Relaxed structures from a DFT study of Cr on Mg's site in MgO (Fm-3m)

They can include metastable forms and reference structures, such as a clean host or a free molecule. Learned potentials proposed many of the starting structures, and made any amorphous part.

A periodic cell (CrMg79O80, charge +2, net moment 2 μB), relaxed in HSE06:
160
Lattice="4.2019 8.4039 -8.4039 8.4039 8.4039 4.2019 8.4039 -8.4039 4.2019" pbc="T T T"
Mg 4.201 6.285 -6.269
O 6.29 6.315 -6.319
Mg 6.319 8.404 -6.27
O 8.417 2.08 -4.202
Mg 10.472 2.134 -4.202
O 2.1 4.202 -4.202
Mg 4.2 4.199 -4.197
O 6.299 4.202 -4.205
Mg 8.398 4.207 -4.203
O 10.525 4.188 -4.204
O 4.201 6.317 -4.209
Mg 6.305 6.299 -4.196
O 8.401 6.303 -4.209
Mg 10.501 6.313 -4.204
O 6.286 8.404 -4.213
Mg 8.406 8.404 -4.203
O 10.499 8.404 -4.209
O 8.401 10.506 -4.209
Mg 10.501 10.496 -4.204
O 10.525 12.621 -4.204
O 12.606 0 -2.217
Mg 6.302 0.001 -2.101
O 8.422 0.001 -2.123
Mg 10.488 0.001 -2.067
O 2.087 2.09 -2.085
Mg 4.204 2.104 -2.104
O 6.302 2.098 -2.101
Mg 8.401 2.104 -2.098
O 10.517 2.09 -2.117
Mg 12.605 2.12 -2.067
O 14.694 2.09 -2.117
O 4.198 4.2 -2.096
Mg 6.302 4.202 -2.101
O 8.407 4.2 -2.106
Mg 10.502 4.207 -2.099
O 12.604 4.187 -2.121
Mg 14.707 4.207 -2.097
O 6.302 6.304 -2.101
Mg 8.403 6.3 -2.109
O 10.502 6.302 -2.104
Mg 12.602 6.312 -2.098
O 14.705 6.303 -2.098
Mg 6.302 8.404 -2.101
O 8.4 8.404 -2.112
Mg 10.505 8.404 -2.11
O 12.599 8.404 -2.097
Mg 14.696 8.404 -2.103
O 16.823 8.404 -2.077
Mg 8.403 10.508 -2.109
O 10.502 10.507 -2.104
Mg 12.602 10.497 -2.098
O 14.705 10.506 -2.098
Mg 10.502 12.602 -2.099
O 12.604 12.622 -2.121
Mg 14.707 12.601 -2.097
Mg 8.403 8.404 -0.052
Mg 6.313 -2.104 0
O 8.411 -2.101 -0.002
Mg 10.503 -2.104 0.007
Cr -0.001 0 0
O 1.915 0.001 0
Mg 4.27 0.001 0
O 6.318 0.001 -0.004
Mg 8.407 0.001 0.004
O 10.523 0.001 -0.008
Mg 2.132 2.134 0
O 4.187 2.08 0
Mg 6.313 2.105 0
O 8.411 2.102 -0.002
Mg 10.503 2.105 0.007
O 12.605 2.088 -0.007
Mg 14.709 2.106 0.006
Mg 4.207 4.207 0.001
O 6.305 4.202 0.003
Mg 8.405 4.199 -0.005
O 10.504 4.202 0
Mg 12.604 4.206 0.005
O 14.703 4.203 -0.003
Mg 16.802 4.198 -0.001
Mg 6.3 6.299 -0.006
O 8.403 6.317 0.007
Mg 10.506 6.3 -0.007
O 12.598 6.303 0.002
Mg 14.696 6.299 0
O 16.821 6.324 0
Mg 18.876 6.271 0
O 10.486 8.404 0.008
Mg 12.601 8.404 -0.004
O 14.691 8.404 0.004
Mg 16.738 8.404 0
O 19.093 8.404 0
Mg 10.506 10.509 -0.007
O 12.598 10.506 0.002
Mg 14.696 10.509 0
Mg 12.605 0.001 0.052
O 4.201 -4.201 2.101
Mg 6.301 -4.196 2.097
O 8.404 -4.217 2.122
Mg 10.507 -4.197 2.099
Mg 4.206 -2.103 2.104
O 6.304 -2.101 2.098
Mg 8.406 -2.092 2.098
O 10.506 -2.102 2.104
Mg 12.605 -2.103 2.109
O 4.185 0.001 2.077
Mg 6.313 0 2.104
O 8.41 0.001 2.097
Mg 10.504 0 2.11
O 12.608 0.001 2.112
Mg 4.206 2.104 2.104
O 6.304 2.102 2.098
Mg 8.406 2.093 2.098
O 10.506 2.103 2.104
Mg 12.606 2.104 2.109
O 14.706 2.101 2.101
O 4.201 4.202 2.101
Mg 6.301 4.197 2.097
O 8.404 4.218 2.122
Mg 10.507 4.198 2.099
O 12.602 4.205 2.106
Mg 14.706 4.203 2.101
O 16.81 4.205 2.096
O 6.315 6.315 2.117
Mg 8.403 6.285 2.067
O 10.491 6.315 2.117
Mg 12.608 6.3 2.098
O 14.706 6.307 2.101
Mg 16.805 6.3 2.104
O 18.921 6.315 2.085
Mg 10.52 8.404 2.067
O 12.586 8.404 2.123
O 8.403 8.404 2.217
O 8.403 -6.487 4.202
O 10.483 -4.216 4.204
Mg 8.403 -4.131 4.202
O 8.403 -2.09 4.202
Mg 10.508 -2.091 4.204
O 12.607 -2.101 4.209
Mg 8.403 0 4.202
O 10.509 0 4.209
Mg 12.603 0.001 4.203
O 14.722 0 4.213
O 8.403 2.091 4.202
Mg 10.508 2.092 4.204
O 12.607 2.102 4.209
Mg 14.704 2.106 4.196
O 16.807 2.088 4.209
Mg 8.403 4.132 4.202
O 10.483 4.217 4.204
Mg 12.611 4.198 4.203
O 14.709 4.203 4.205
Mg 16.809 4.206 4.197
Mg 10.536 6.271 4.202
O 12.591 6.325 4.202
O 8.403 6.488 4.202
Mg 12.6 -2.103 6.3
Mg 14.689 0.001 6.27
Mg 12.6 2.104 6.3
O 14.719 2.09 6.319
Mg 16.807 2.12 6.269

A periodic cell (CrMg79O80, charge +1, net moment 3 μB), relaxed in HSE06:
160
Lattice="4.2019 8.4039 -8.4039 8.4039 8.4039 4.2019 8.4039 -8.4039 4.2019" pbc="T T T"
Mg 4.201 6.288 -6.288
O 6.296 6.309 -6.309
Mg 6.317 8.404 -6.289
O 8.411 2.092 -4.202
Mg 10.489 2.116 -4.202
O 2.1 4.202 -4.202
Mg 4.201 4.2 -4.2
O 6.301 4.202 -4.203
Mg 8.401 4.204 -4.202
O 10.514 4.195 -4.202
O 4.202 6.313 -4.209
Mg 6.304 6.301 -4.2
O 8.402 6.304 -4.205
Mg 10.504 6.307 -4.203
O 6.292 8.404 -4.211
Mg 8.405 8.404 -4.202
O 10.502 8.404 -4.205
O 8.402 10.505 -4.205
Mg 10.504 10.502 -4.203
O 10.514 12.614 -4.202
O 12.605 0 -2.18
Mg 6.302 0 -2.101
O 8.412 0 -2.111
Mg 10.49 0 -2.086
O 2.094 2.096 -2.095
Mg 4.203 2.104 -2.103
O 6.302 2.1 -2.101
Mg 8.401 2.104 -2.099
O 10.51 2.096 -2.107
Mg 12.605 2.116 -2.086
O 14.7 2.096 -2.107
O 4.2 4.202 -2.1
Mg 6.302 4.202 -2.101
O 8.405 4.202 -2.102
Mg 10.502 4.205 -2.099
O 12.605 4.195 -2.111
Mg 14.707 4.205 -2.099
O 6.302 6.305 -2.101
Mg 8.403 6.302 -2.104
O 10.503 6.303 -2.101
Mg 12.604 6.307 -2.1
O 14.706 6.303 -2.1
Mg 6.302 8.404 -2.101
O 8.401 8.404 -2.105
Mg 10.504 8.404 -2.105
O 12.602 8.404 -2.099
Mg 14.702 8.404 -2.101
O 16.815 8.404 -2.089
Mg 8.403 10.506 -2.104
O 10.503 10.506 -2.101
Mg 12.604 10.502 -2.1
O 14.706 10.506 -2.1
Mg 10.502 12.604 -2.099
O 12.605 12.614 -2.111
Mg 14.708 12.604 -2.099
Mg 6.306 -2.101 0
O 8.406 -2.1 -0.001
Mg 10.503 -2.102 0.003
Cr -0.001 0 0
O 2.021 0 0
Mg 4.226 0 0
O 6.307 0 -0.002
Mg 8.404 0 0.002
O 10.516 0 -0.008
Mg 12.605 0 0.025
Mg 2.115 2.116 0
O 4.194 2.092 0
Mg 6.306 2.102 0
O 8.406 2.101 -0.001
Mg 10.503 2.103 0.003
O 12.605 2.092 -0.007
Mg 14.708 2.104 0.002
Mg 4.203 4.204 0
O 6.303 4.202 0.001
Mg 8.403 4.2 -0.002
O 10.504 4.202 0
Mg 12.605 4.204 0.002
O 14.705 4.202 -0.001
Mg 16.805 4.2 0
Mg 6.3 6.301 -0.002
O 8.403 6.313 0.008
Mg 10.505 6.301 -0.002
O 12.602 6.304 0.001
Mg 14.703 6.302 0
O 16.814 6.313 0
Mg 18.893 6.288 0
Mg 8.403 8.404 -0.025
O 10.492 8.404 0.008
Mg 12.605 8.404 -0.002
O 14.701 8.404 0.002
Mg 16.783 8.404 0
O 18.987 8.404 0
Mg 10.505 10.507 -0.002
O 12.602 10.505 0.001
Mg 14.703 10.506 0
O 4.201 -4.202 2.101
Mg 6.301 -4.199 2.099
O 8.404 -4.209 2.111
Mg 10.506 -4.199 2.1
Mg 4.204 -2.102 2.102
O 6.303 -2.101 2.1
Mg 8.404 -2.097 2.101
O 10.505 -2.101 2.101
Mg 12.605 -2.101 2.105
O 4.194 0 2.089
Mg 6.306 0 2.101
O 8.407 0 2.099
Mg 10.504 0 2.105
O 12.607 0 2.106
Mg 4.204 2.103 2.102
O 6.302 2.102 2.1
Mg 8.404 2.098 2.1
O 10.505 2.102 2.101
Mg 12.605 2.102 2.105
O 14.706 2.1 2.101
O 4.201 4.202 2.101
Mg 6.301 4.2 2.099
O 8.404 4.21 2.111
Mg 10.506 4.2 2.1
O 12.604 4.202 2.102
Mg 14.706 4.202 2.101
O 16.808 4.202 2.1
O 6.308 6.309 2.107
Mg 8.403 6.288 2.086
O 10.498 6.309 2.107
Mg 12.607 6.301 2.099
O 14.706 6.305 2.101
Mg 16.805 6.301 2.103
O 18.914 6.309 2.095
Mg 10.518 8.404 2.086
O 12.596 8.404 2.111
O 8.403 8.404 2.18
O 8.403 -6.381 4.202
Mg 8.403 -4.176 4.202
O 10.494 -4.209 4.203
O 8.403 -2.098 4.202
Mg 10.505 -2.097 4.203
O 12.606 -2.1 4.205
Mg 8.403 0 4.202
O 10.506 0 4.205
Mg 12.603 0 4.203
O 14.716 0 4.211
O 8.403 2.099 4.202
Mg 10.505 2.098 4.203
O 12.606 2.101 4.205
Mg 14.704 2.104 4.2
O 16.807 2.092 4.209
Mg 8.403 4.177 4.202
O 10.494 4.21 4.203
Mg 12.607 4.2 4.202
O 14.707 4.202 4.203
Mg 16.807 4.204 4.2
Mg 10.519 6.288 4.202
O 12.598 6.313 4.202
O 8.403 6.382 4.202
Mg 12.603 -2.102 6.302
Mg 14.691 0 6.289
Mg 12.603 2.103 6.302
O 14.712 2.096 6.309
Mg 16.807 2.117 6.288

A periodic cell (CrMg79O80, net moment 4 μB), relaxed in HSE06:
160
Lattice="4.2019 8.4039 -8.4039 8.4039 8.4039 4.2019 8.4039 -8.4039 4.2019" pbc="T T T"
Mg 4.202 6.276 -6.317
O 6.298 6.299 -6.307
Mg 6.302 8.404 -6.302
O 8.409 2.102 -4.201
Mg 10.518 2.129 -4.202
O 2.1 4.202 -4.202
Mg 4.201 4.197 -4.201
O 6.303 4.2 -4.201
Mg 8.402 4.208 -4.202
O 10.491 4.228 -4.202
O 4.202 6.302 -4.208
Mg 6.299 6.302 -4.205
O 8.396 6.309 -4.204
Mg 10.497 6.313 -4.202
O 6.297 8.404 -4.206
Mg 8.398 8.404 -4.203
O 10.499 8.404 -4.203
O 8.396 10.5 -4.204
Mg 10.497 10.496 -4.202
O 10.491 12.581 -4.202
Mg 6.302 0.001 -2.101
O 8.407 0.001 -2.106
Mg 10.504 0.001 -2.101
O 12.605 0.001 -2.107
O 2.096 2.106 -2.096
Mg 4.199 2.103 -2.098
O 6.302 2.101 -2.101
Mg 8.406 2.103 -2.104
O 10.509 2.106 -2.106
Mg 12.605 2.129 -2.115
O 14.702 2.106 -2.105
O 4.202 4.204 -2.102
Mg 6.302 4.202 -2.101
O 8.402 4.204 -2.1
Mg 10.504 4.213 -2.101
O 12.605 4.228 -2.088
Mg 14.706 4.213 -2.101
O 6.302 6.304 -2.101
Mg 8.4 6.305 -2.099
O 10.5 6.311 -2.097
Mg 12.605 6.313 -2.093
O 14.71 6.311 -2.097
Mg 16.812 6.303 -2.097
Mg 6.302 8.404 -2.101
O 8.4 8.404 -2.099
Mg 10.501 8.404 -2.098
O 12.604 8.404 -2.096
Mg 14.709 8.404 -2.097
O 16.814 8.404 -2.096
Mg 8.4 10.504 -2.099
O 10.5 10.498 -2.097
Mg 12.605 10.496 -2.093
O 14.71 10.498 -2.097
Mg 16.812 10.506 -2.097
Mg 10.504 12.596 -2.101
O 12.605 12.581 -2.088
Mg 14.706 12.596 -2.101
Mg 6.301 -2.099 -0.003
O 8.405 -2.095 -0.007
Mg 10.508 -2.101 -0.005
Cr -0.001 0.001 0
O 2.094 0.001 0
Mg 4.201 0.001 -0.001
O 6.3 0.001 -0.003
Mg 8.404 0 -0.005
O 10.509 0.001 -0.007
Mg 12.606 0.001 0
Mg 2.087 2.129 0
O 4.195 2.102 -0.001
Mg 6.301 2.1 -0.003
O 8.405 2.096 -0.007
Mg 10.508 2.102 -0.005
O 12.606 2.102 -0.006
Mg 14.703 2.103 -0.003
Mg 4.203 4.208 0
O 6.301 4.2 -0.001
Mg 8.403 4.197 -0.001
O 10.504 4.202 0
Mg 12.605 4.208 0.001
O 14.707 4.204 0.001
Mg 16.806 4.197 0
Mg 6.306 6.302 0.003
O 8.402 6.302 0.006
Mg 10.501 6.303 0.005
O 12.604 6.309 0.007
Mg 14.708 6.305 0.003
O 16.813 6.302 0.001
Mg 18.922 6.276 0
Mg 8.402 8.404 0.001
O 10.5 8.404 0.007
Mg 12.604 8.404 0.006
O 14.708 8.404 0.004
Mg 16.808 8.404 0.001
O 18.915 8.404 0
Mg 10.501 10.506 0.005
O 12.604 10.5 0.007
Mg 14.708 10.504 0.003
O 4.201 -4.201 2.101
Mg 6.302 -4.191 2.101
O 8.403 -4.176 2.088
Mg 10.504 -4.191 2.101
Mg 4.197 -2.101 2.097
O 6.299 -2.093 2.097
Mg 8.404 -2.091 2.093
O 10.508 -2.093 2.097
Mg 12.608 -2.099 2.1
O 4.195 0.001 2.096
Mg 6.299 0.001 2.098
O 8.404 0.001 2.096
Mg 10.508 0.001 2.098
O 12.609 0.001 2.099
Mg 4.197 2.102 2.097
O 6.299 2.094 2.097
Mg 8.404 2.092 2.093
O 10.508 2.094 2.097
Mg 12.608 2.1 2.1
O 14.706 2.101 2.101
O 4.201 4.202 2.101
Mg 6.302 4.192 2.101
O 8.403 4.177 2.088
Mg 10.504 4.192 2.101
O 12.606 4.201 2.1
Mg 14.706 4.202 2.101
O 16.806 4.2 2.102
O 6.307 6.299 2.106
Mg 8.403 6.276 2.115
O 10.5 6.299 2.106
Mg 12.602 6.302 2.104
O 14.706 6.304 2.101
Mg 16.81 6.302 2.098
O 18.913 6.299 2.096
O 8.403 8.404 2.108
Mg 10.505 8.404 2.101
O 12.601 8.404 2.106
O 8.403 -6.155 4.202
Mg 8.403 -4.153 4.202
O 10.517 -4.176 4.202
O 8.403 -2.085 4.202
Mg 10.512 -2.091 4.203
O 12.613 -2.095 4.204
Mg 8.403 0.001 4.202
O 10.509 0.001 4.203
Mg 12.611 0.001 4.203
O 14.711 0.001 4.206
O 8.403 2.086 4.202
Mg 10.512 2.092 4.203
O 12.613 2.096 4.204
Mg 14.709 2.103 4.205
O 16.806 2.102 4.208
Mg 8.403 4.154 4.202
O 10.517 4.177 4.202
Mg 12.606 4.197 4.202
O 14.705 4.204 4.201
Mg 16.807 4.208 4.201
O 8.403 6.156 4.202
Mg 10.491 6.276 4.202
O 12.599 6.302 4.201
Mg 14.706 0.001 6.302
O 14.711 2.106 6.308
Mg 16.807 2.129 6.317

A periodic cell (CrMg79O80, charge +2, net moment 2 μB), relaxed in DD-r2SCAN (33.3% exact exchange):
160
Lattice="4.1658 8.3316 -8.3316 8.3316 8.3316 4.1658 8.3316 -8.3316 4.1658" pbc="T T T"
O 6.236 6.26 -6.264
Mg 4.165 6.229 -6.212
Mg 8.336 6.246 -6.245
Mg 6.267 8.332 -6.213
Mg 8.336 10.417 -6.245
O 8.344 2.063 -4.165
Mg 10.382 2.116 -4.166
O 2.082 4.166 -4.165
Mg 4.164 4.162 -4.16
O 6.245 4.165 -4.168
Mg 8.326 4.17 -4.166
O 10.434 4.152 -4.167
Mg 6.251 6.244 -4.159
O 8.329 6.248 -4.172
O 4.165 6.262 -4.172
Mg 10.411 6.257 -4.167
O 6.233 8.332 -4.175
Mg 8.334 8.332 -4.165
O 10.409 8.332 -4.172
O 8.329 10.415 -4.172
Mg 10.411 10.406 -4.167
O 10.434 12.511 -4.167
O 12.497 0 -2.197
Mg 6.248 0 -2.082
O 8.349 0 -2.104
O 2.069 2.071 -2.067
Mg 4.168 2.086 -2.086
O 6.248 2.079 -2.082
Mg 8.328 2.086 -2.079
O 10.427 2.071 -2.098
O 14.567 2.071 -2.098
O 4.162 4.163 -2.078
Mg 6.248 4.165 -2.082
O 8.334 4.163 -2.087
Mg 10.411 4.171 -2.08
O 12.496 4.151 -2.102
Mg 14.581 4.171 -2.078
O 6.248 6.249 -2.082
Mg 8.331 6.246 -2.09
O 10.412 6.247 -2.085
O 14.579 6.248 -2.08
Mg 12.494 6.257 -2.08
Mg 6.248 8.332 -2.082
O 8.328 8.332 -2.093
Mg 10.414 8.332 -2.091
O 12.491 8.332 -2.079
Mg 14.57 8.332 -2.085
O 16.678 8.332 -2.059
Mg 8.331 10.417 -2.09
O 10.412 10.416 -2.085
Mg 12.494 10.406 -2.08
O 14.579 10.415 -2.08
Mg 10.411 12.493 -2.08
O 12.496 12.513 -2.102
Mg 14.581 12.492 -2.078
Mg 10.396 0 -2.047
Mg 12.497 2.103 -2.047
Mg 6.258 -2.086 0
O 8.338 -2.083 -0.002
Mg 10.412 -2.087 0.008
Cr -0.001 0 0
O 1.902 0 0
Mg 4.23 0 0.001
O 6.262 0 -0.004
Mg 8.334 0 0.005
O 10.431 0 -0.007
Mg 12.497 0 0.049
Mg 2.115 2.116 0.001
O 4.152 2.063 0.001
Mg 6.258 2.086 0
O 8.338 2.083 -0.002
Mg 10.412 2.087 0.008
O 12.497 2.07 -0.007
Mg 14.583 2.087 0.007
Mg 4.17 4.17 0.001
O 6.251 4.165 0.003
Mg 8.332 4.162 -0.005
O 10.414 4.166 0
Mg 12.496 4.169 0.006
O 14.577 4.166 -0.003
Mg 16.657 4.161 -0.001
Mg 6.245 6.244 -0.006
Mg 10.416 6.245 -0.007
O 12.49 6.249 0.002
Mg 14.57 6.245 0.001
Mg 18.713 6.216 0
O 8.331 6.262 0.007
O 16.676 6.269 0
Mg 8.331 8.332 -0.048
O 10.396 8.332 0.008
Mg 12.494 8.332 -0.004
O 14.566 8.332 0.004
Mg 16.598 8.332 0
O 18.926 8.332 0
Mg 10.416 10.418 -0.007
O 12.49 10.415 0.002
Mg 14.57 10.418 0.001
Mg 8.331 6.229 2.047
Mg 10.432 8.332 2.048
O 4.165 -4.166 2.083
Mg 6.247 -4.161 2.079
O 8.332 -4.181 2.103
Mg 10.416 -4.161 2.081
O 6.249 -2.083 2.081
Mg 8.333 -2.075 2.081
O 10.415 -2.084 2.086
Mg 12.497 -2.085 2.091
O 4.15 0 2.06
Mg 6.258 0 2.086
O 8.337 0 2.08
Mg 10.413 0 2.092
O 12.5 0 2.094
O 6.249 2.083 2.081
Mg 8.333 2.075 2.081
O 10.415 2.085 2.086
Mg 12.497 2.085 2.091
O 14.58 2.082 2.083
O 4.165 4.166 2.083
Mg 6.247 4.161 2.079
O 8.332 4.181 2.103
Mg 10.417 4.161 2.081
O 12.493 4.168 2.088
Mg 14.58 4.167 2.083
O 16.666 4.168 2.079
Mg 12.5 6.246 2.08
Mg 16.66 6.246 2.087
O 6.26 6.26 2.099
O 10.401 6.261 2.099
O 14.58 6.252 2.083
O 18.759 6.261 2.068
O 12.479 8.332 2.105
O 8.331 8.332 2.198
O 8.331 -6.429 4.166
O 10.394 -4.18 4.168
Mg 8.331 -4.1 4.166
O 8.331 -2.073 4.166
Mg 10.417 -2.074 4.168
O 12.499 -2.083 4.173
Mg 8.331 0 4.166
O 10.419 0 4.173
Mg 12.494 0 4.166
O 14.595 0 4.176
O 8.331 2.073 4.166
Mg 10.417 2.074 4.168
O 12.499 2.083 4.173
Mg 14.577 2.087 4.16
O 16.662 2.07 4.173
Mg 8.331 4.1 4.166
O 10.394 4.18 4.168
Mg 12.502 4.161 4.167
O 14.582 4.166 4.169
Mg 16.664 4.169 4.161
Mg 10.446 6.216 4.166
O 12.483 6.269 4.166
O 8.331 6.429 4.166
Mg 12.492 -2.085 6.246
Mg 14.56 0 6.214
Mg 12.492 2.085 6.246
Mg 16.662 2.103 6.213
O 14.592 2.071 6.264

A periodic cell (CrMg79O80, charge +1, net moment 3 μB), relaxed in DD-r2SCAN (33.3% exact exchange):
160
Lattice="4.1658 8.3316 -8.3316 8.3316 8.3316 4.1658 8.3316 -8.3316 4.1658" pbc="T T T"
O 6.242 6.254 -6.254
O 8.33 4.166 -6.248
Mg 4.165 6.232 -6.231
Mg 8.333 6.247 -6.246
Mg 6.264 8.332 -6.232
Mg 8.333 10.416 -6.246
Cr 12.496 0 -4.165
O 12.496 2.009 -4.165
O 8.337 2.074 -4.165
Mg 10.397 2.1 -4.165
Mg 4.164 4.164 -4.163
O 6.246 4.166 -4.166
Mg 8.328 4.168 -4.165
O 10.422 4.159 -4.165
Mg 12.496 4.188 -4.165
Mg 6.25 6.246 -4.162
O 8.33 6.249 -4.168
O 4.165 6.258 -4.172
Mg 10.413 6.252 -4.166
O 12.496 6.25 -4.165
O 6.238 8.332 -4.173
Mg 8.333 8.332 -4.165
O 10.411 8.332 -4.168
Mg 12.496 8.332 -4.165
O 8.33 10.414 -4.168
Mg 10.413 10.411 -4.166
O 12.496 10.413 -4.165
O 10.422 12.504 -4.165
Mg 12.496 12.475 -4.165
O 12.496 14.654 -4.165
O 12.496 0 -2.156
Mg 6.247 0 -2.082
O 8.338 0 -2.091
Mg 10.397 0 -2.065
O 2.076 2.078 -2.076
Mg 4.167 2.085 -2.084
O 6.247 2.082 -2.082
Mg 8.328 2.085 -2.08
O 10.419 2.078 -2.088
Mg 12.496 2.1 -2.065
O 14.573 2.078 -2.088
O 4.163 4.166 -2.081
Mg 6.247 4.166 -2.082
O 8.332 4.166 -2.083
Mg 10.411 4.169 -2.08
O 12.496 4.159 -2.091
Mg 14.581 4.169 -2.08
O 16.662 4.166 -2.082
O 6.247 6.25 -2.082
Mg 8.33 6.248 -2.085
O 10.412 6.248 -2.082
O 14.579 6.248 -2.081
Mg 16.659 6.247 -2.084
Mg 12.495 6.252 -2.082
O 8.328 8.332 -2.086
Mg 10.414 8.332 -2.086
O 12.493 8.332 -2.08
Mg 14.575 8.332 -2.082
O 16.669 8.332 -2.071
Mg 8.33 10.415 -2.085
O 10.412 10.415 -2.082
Mg 12.495 10.411 -2.082
O 14.579 10.415 -2.081
Mg 16.659 10.417 -2.084
Mg 10.411 12.494 -2.08
O 12.496 12.504 -2.091
Mg 14.581 12.494 -2.08
O 10.413 -4.166 0.001
Mg 6.251 -2.083 0.001
O 8.333 -2.083 0
Mg 10.412 -2.085 0.004
O 2.007 0 0.001
Mg 4.186 0 0.001
O 6.251 0 -0.001
Mg 8.33 0 0.004
O 10.424 0 -0.006
Mg 12.496 0 0.023
Mg 2.098 2.1 0.001
O 4.158 2.074 0.001
Mg 6.25 2.084 0.001
O 8.333 2.083 0
Mg 10.412 2.085 0.004
O 12.496 2.074 -0.006
Mg 14.581 2.085 0.003
Mg 4.167 4.168 0.001
O 6.249 4.166 0.002
Mg 8.33 4.164 -0.001
O 10.413 4.166 0.001
Mg 12.496 4.168 0.003
O 14.578 4.166 0
Mg 16.66 4.164 0.001
Mg 6.245 6.246 -0.001
Mg 10.415 6.247 -0.002
O 12.493 6.249 0.002
Mg 14.576 6.248 0.001
Mg 18.728 6.232 0.001
O 8.33 6.258 0.008
O 16.669 6.258 0.001
Mg 8.33 8.332 -0.021
O 10.402 8.332 0.008
Mg 12.496 8.332 -0.002
O 14.575 8.332 0.003
Mg 16.64 8.332 0.001
O 18.819 8.332 0.001
Mg 10.415 10.416 -0.002
O 12.493 10.414 0.002
Mg 14.576 10.415 0.001
Mg 6.246 -4.163 2.082
O 8.331 -4.173 2.093
Mg 10.415 -4.163 2.082
O 6.248 -2.083 2.083
Mg 8.331 -2.079 2.084
O 10.414 -2.083 2.084
Mg 12.496 -2.083 2.087
O 4.157 0 2.073
Mg 6.251 0 2.084
O 8.333 0 2.082
Mg 10.413 0 2.088
O 12.498 0 2.088
Mg 14.579 0 2.084
O 6.248 2.083 2.083
Mg 8.331 2.08 2.084
O 10.414 2.083 2.084
Mg 12.496 2.084 2.087
O 14.579 2.082 2.084
Mg 6.246 4.163 2.082
O 8.331 4.173 2.093
Mg 10.415 4.163 2.082
O 12.495 4.166 2.085
Mg 14.579 4.166 2.084
O 16.663 4.166 2.083
Mg 8.33 6.232 2.067
Mg 12.498 6.246 2.082
O 14.579 6.25 2.084
Mg 16.66 6.246 2.086
O 6.253 6.254 2.09
O 10.407 6.254 2.09
O 18.751 6.254 2.078
Mg 10.429 8.332 2.067
O 12.488 8.332 2.093
O 8.33 8.332 2.158
O 10.404 -4.173 4.167
Mg 10.413 -2.079 4.168
O 12.497 -2.083 4.17
O 10.415 0 4.17
Mg 12.494 0 4.167
O 14.588 0 4.175
Mg 10.413 2.08 4.168
O 12.497 2.083 4.17
Mg 14.577 2.085 4.164
O 16.662 2.074 4.174
O 10.404 4.173 4.167
Mg 12.498 4.164 4.167
O 14.58 4.166 4.168
Mg 16.662 4.168 4.165
Mg 10.43 6.232 4.167
O 12.489 6.258 4.167
Mg 14.562 0 6.234
Mg 16.662 2.1 6.233
O 14.585 2.078 6.256
